Relaxed surfaces of NaCu3Ni4O12 (Im-3)

Miller indices refer to the conventional cell with roughly a = 7.1 Å. A slab's termination, or an adsorbate's site, needn't be the most stable one. Unless it was free, the lattice is the bulk crystal's, which may come from another functional.

A (310) slab (15 Cu, 5 Na, 20 Ni and 60 O atoms, net moment 20 μB), relaxed in r2SCAN with the first 34 atoms held:
100
Lattice="7.0795 0 0 -3.5397 11.1936 0 0 0 25.3935" pbc="T T F"
Ni 1.77 2.239 11.267
Ni 5.31 2.239 11.267
Cu 0 7.836 11.267
Cu 3.54 7.836 11.267
O 3.54 2.494 11.887
O 0 6.173 12.044
O -2.208 9.996 11.988
O 2.208 9.996 11.988
O 1.262 3.779 12.242
O 5.817 3.779 12.242
Cu 0 0 12.387
Na 3.54 0 12.387
Ni -1.77 5.597 12.387
Ni 1.77 5.597 12.387
O -2.278 7.414 12.531
O 2.278 7.414 12.531
O 3.54 5.021 12.73
O 1.332 1.197 12.786
O 5.747 1.197 12.786
O 0 8.7 12.886
Cu 0 3.358 13.506
Cu 3.54 3.358 13.506
Ni -1.77 8.955 13.506
Ni 1.77 8.955 13.506
O 3.54 9.21 14.126
O -1.332 5.519 14.226
O 1.332 5.519 14.226
O 3.54 1.695 14.282
O -1.262 10.495 14.481
O 1.262 10.495 14.481
Ni 1.77 1.119 14.625
Ni 5.31 1.119 14.625
Cu 0 6.716 14.625
Na 3.54 6.716 14.625
O 0 0.393 7.382
O 2.84 2.031 7.469
O 4.239 2.031 7.469
O -1.398 7.804 7.574
O 1.398 7.804 7.574
Na 3.54 9.182 7.713
O 3.54 4.703 7.771
O 0 2.686 7.958
Ni 1.723 3.581 8
Ni 5.356 3.581 8
O -0.712 5.173 7.955
O 0.712 5.173 7.955
Cu 0 8.896 7.985
O 3.54 6.089 8.088
O -1.317 10.078 8.362
O 1.317 10.078 8.362
Cu 0 1.139 8.956
Cu 3.54 1.147 9.004
Ni -1.708 6.713 8.966
Ni 1.708 6.713 8.966
O 0 7.012 9.666
O 3.54 10.616 9.68
O 2.226 3.272 9.802
O 4.854 3.272 9.802
O -2.296 8.253 10
O 2.296 8.253 10
Ni -1.761 10.035 10.121
Ni 1.761 10.035 10.121
O 2.219 0.706 10.176
O 4.861 0.706 10.176
Cu 3.54 4.471 10.238
Na 0 4.479 10.319
O 2.197 5.69 10.489
O 4.882 5.69 10.489
O 0 2.047 10.571
O 0 9.533 10.577
O 1.276 2.9 14.73
O 5.803 2.9 14.73
O -1.353 7.902 15.037
O 1.353 7.902 15.037
O 0 0.572 15.111
O 3.54 4.337 15.102
Ni 1.752 4.433 15.71
Ni 5.327 4.433 15.71
Cu 0 10.133 15.736
Cu 3.54 10.055 15.774
O 0 4.453 16.429
O 2.166 1.16 16.496
O 4.913 1.16 16.496
O 3.54 8.494 16.794
Na 0 2.338 16.903
Cu 3.54 2.322 16.872
Ni -1.722 8.015 16.962
Ni 1.722 8.015 16.962
O -1.283 9.797 17.037
O 1.283 9.797 17.037
O -1.941 6.147 17.151
O 1.941 6.147 17.151
O 2.309 3.611 17.324
O 4.77 3.611 17.324
Cu 0 5.983 17.31
Cu 3.54 5.063 17.537
O 0 7.71 17.726
Ni -2.198 11.147 17.701
Ni 2.198 11.147 17.701
O 0 0.682 18.581

A (110) slab (9 Cu, 3 Na, 12 Ni and 36 O atoms, net moment 9.6 μB), relaxed in r2SCAN with the first 24 atoms held:
60
Lattice="6.131 0 0 -2.0437 5.7803 0 0 0 29.1692" pbc="T T F"
O -0.546 1.932 11.747
O 2.084 5.651 11.747
O 2.003 1.287 12.416
O 3.541 3.462 12.416
O -0.04 4.364 12.64
Na 0 0 13.308
Ni 3.065 0 13.308
Ni -1.022 2.89 13.308
Cu 2.044 2.89 13.308
O 4.128 1.417 13.977
O 0.546 2.318 14.201
O 2.084 4.493 14.201
O 2.003 0.129 14.869
O 4.633 3.849 14.869
O 5.585 0.386 15.762
Ni 1.022 1.445 15.811
Cu 4.087 1.445 15.811
Cu 0 4.335 15.811
Ni 3.065 4.335 15.811
O 2.59 2.504 15.861
O 0.04 2.761 16.753
O 1.498 4.822 16.753
O 1.498 0.572 17.422
O 4.047 4.177 17.422
O 1.647 0.436 7.433
O 4.225 4.082 7.433
O 4.031 1.485 7.657
Na 2.138 2.823 8.217
Cu -1.932 5.701 8.27
Ni 3.087 0.049 8.392
Ni 5.071 2.854 8.392
O 0.212 4.185 8.934
O 0.131 1.589 9.08
O 2.633 5.127 9.08
O 2.586 0.967 9.943
O 4.038 3.02 9.943
Ni 1.018 1.435 10.802
O 1.515 3.264 10.849
Cu 0.035 4.311 10.793
Ni 3.073 4.343 10.802
O -1.472 5.376 10.752
Cu 4.063 1.462 10.88
O 4.017 1.495 17.651
Ni 3.054 0.001 18.319
Cu 6.109 0.015 18.257
Na 2.047 2.888 18.291
Ni 5.104 2.9 18.319
O 0.09 4.271 19.008
O 0.036 1.607 19.14
O 2.584 5.21 19.14
O 2.572 0.936 19.978
O 4.062 3.044 19.978
Ni 0.961 1.429 20.788
Cu 4.125 1.418 20.839
Ni 3.06 4.398 20.788
Cu 0.067 4.288 20.894
O 1.558 3.234 21.056
O -1.432 5.348 21.107
O -0.49 1.963 21.686
O 2.073 5.588 21.686

A (100) slab (9 Cu, 3 Na, 12 Ni and 36 O atoms, net moment 10.1 μB), relaxed in r2SCAN:
60
Lattice="7.0795 0 0 0 7.0795 0 0 0 25.4392" pbc="T T F"
O 5.691 0.45 6.467
O 6.034 6.275 6.595
Ni 5.844 1.88 7.614
O 0.488 2.219 7.757
O 5.699 3.691 7.966
Ni 6.195 5.549 8.307
O 4.804 1.334 9.065
Na 3.559 3.508 9.123
O 2.135 5.882 9.13
Cu 3.54 0.014 9.2
Cu 7.033 3.275 9.21
O 4.608 5.65 9.246
O 2.229 1.283 9.277
Cu 0.859 0.069 9.538
O 6.965 5.721 10.138
O 1.493 3.493 10.267
O 0.044 1.341 10.533
O 5.814 3.568 10.579
Ni 5.31 1.755 10.988
Ni 1.794 5.238 10.952
Ni 5.251 5.335 10.986
Ni 1.833 1.839 11.064
O 3.575 2.371 11.365
O 2.154 0.023 11.545
O 4.847 0.014 11.491
O 3.57 4.885 11.548
O 1.247 4.847 12.737
O 5.859 4.952 12.733
Cu 3.51 0.007 12.772
Na 7.074 0.007 12.773
O 5.859 2.143 12.814
O 1.247 2.247 12.807
Cu 3.602 3.547 12.772
Cu 7.056 3.547 12.772
O 3.57 2.208 13.996
O 2.155 7.071 14
O 4.848 0 14.053
O 3.575 4.723 14.179
Ni 1.833 5.255 14.481
Ni 5.251 1.759 14.56
Ni 1.794 1.856 14.593
Ni 5.309 5.339 14.556
O 5.809 3.527 14.972
O 0.044 5.753 15.011
O 1.492 3.601 15.277
O 6.965 1.373 15.406
Cu 0.858 7.024 16.008
Cu 3.539 0 16.344
O 4.608 1.443 16.299
Cu 7.033 3.822 16.337
O 2.229 5.81 16.266
O 2.134 1.212 16.416
Na 3.561 3.584 16.42
O 4.802 5.759 16.476
Ni 6.196 1.547 17.237
O 5.704 3.401 17.587
O 0.485 4.887 17.787
Ni 5.839 5.214 17.93
O 6.031 0.817 18.949
O 5.679 6.645 19.075

A (321) slab (18 Cu, 6 Na, 24 Ni and 72 O atoms, net moment 22.4 μB), relaxed in r2SCAN with the first 56 atoms held:
120
Lattice="6.131 0 0 -2.0437 15.2934 0 0 0 28.6084" pbc="T T F"
O 4.128 2.644 11.738
O 2.003 4.201 11.906
Cu 2.044 6.008 12.225
Ni 5.109 6.008 12.225
Ni 1.022 13.655 12.225
Cu 4.087 13.655 12.225
O 2.084 7.815 12.543
O -0.04 9.372 12.712
O 0.546 11.941 12.871
O 2.003 1.72 13.003
O -0.546 14.423 12.955
O 5.585 0.795 13.086
Na 0 3.277 13.171
Ni 3.065 3.277 13.171
Ni -1.022 10.924 13.171
Cu 2.044 10.924 13.171
O 4.128 4.835 13.339
O 0.546 5.759 13.255
O 4.633 7.425 13.386
O 3.541 9.907 13.471
O 4.128 12.475 13.63
O 2.003 14.033 13.798
Ni 1.022 0.546 14.117
Cu 4.087 0.546 14.117
Cu 0 8.193 14.117
Ni 3.065 8.193 14.117
O 4.128 2.353 14.436
O 2.003 3.91 14.604
O 2.59 6.479 14.763
O 1.498 8.961 14.848
O 2.003 11.551 14.895
O -0.546 10.626 14.978
O 2.59 0.298 15.148
Ni 1.022 5.462 15.063
Cu 4.087 5.462 15.063
Na 0 13.109 15.063
Ni 3.065 13.109 15.063
O 4.128 14.666 15.231
O 0.546 1.963 15.278
O -0.546 4.445 15.363
O 0.04 7.014 15.522
O 4.047 8.571 15.69
Cu 2.044 2.731 16.009
Ni 5.109 2.731 16.009
Ni 1.022 10.378 16.009
Cu 4.087 10.378 16.009
O 4.128 12.184 16.328
O 2.003 13.742 16.496
O 4.633 1.017 16.655
O 3.541 3.499 16.74
O 4.047 6.089 16.787
O 1.498 5.164 16.87
Cu 0 0 16.955
Ni 3.065 0 16.955
Ni -1.022 7.647 16.955
Na 2.044 7.647 16.955
O 1.672 1.752 7.417
Na 2.026 4.225 7.532
O 0.135 6.218 7.499
Ni 5.44 4.746 7.752
O -1.901 15.008 8.166
Cu 0.077 1.538 8.309
Ni 2.975 1.612 8.568
O 0.104 3.387 8.552
O 3.933 4.809 8.651
O 4.557 7.444 9.042
O 4.656 1.344 9.323
Cu 0.09 6.717 9.283
O 1.656 11.638 9.364
Na 2.122 14.14 9.41
O 1.584 5.594 9.498
Ni 3.283 6.345 9.458
Ni -0.999 14.356 9.5
O 2.362 0.27 9.575
O 2.594 3.06 9.587
O 0.158 9.602 9.993
Ni 1.022 3.83 10.302
Cu 4.103 3.78 10.292
Cu 0.082 11.396 10.274
Ni 2.947 11.443 10.51
O 0.063 13.239 10.552
O 0.587 2.044 10.837
O 3.986 14.785 10.799
O -0.562 4.668 10.913
O 0.053 7.201 11.048
Ni 5.134 1.102 11.249
O 3.526 6.357 11.214
Cu 2.093 1.077 11.293
Na 4.243 8.718 11.261
Ni 0.985 8.791 11.323
O 4.637 11.13 11.259
O 2.211 10.107 11.486
O 2.604 12.932 11.457
O 3.573 0.097 11.677
O 2.61 10.241 17.075
O 0.199 9.083 17.156
O 0.508 11.729 17.316
O -0.127 3.156 17.515
O -0.565 14.282 17.501
O 2.064 1.514 17.649
Cu -0.051 4.916 17.808
Cu 1.996 12.57 17.839
Ni 3.145 4.889 17.874
Ni -1.06 12.544 17.931
O 0.927 1.169 18.232
O -0.051 6.675 18.295
O 4.037 8.262 18.441
O 4.605 4.519 18.814
Cu 0.115 9.758 18.83
O -1.392 10.85 18.845
Ni 3.074 9.828 18.877
O 3.371 12.965 19.015
O 2.642 6.089 19.265
O 1.56 8.936 19.535
O 2.558 11.897 19.46
Cu 4.221 6.965 19.706
Ni 1.143 7.081 19.684
O -0.729 10.811 20.084
O -0.408 7.413 20.812
O 5.1 6.235 21.138
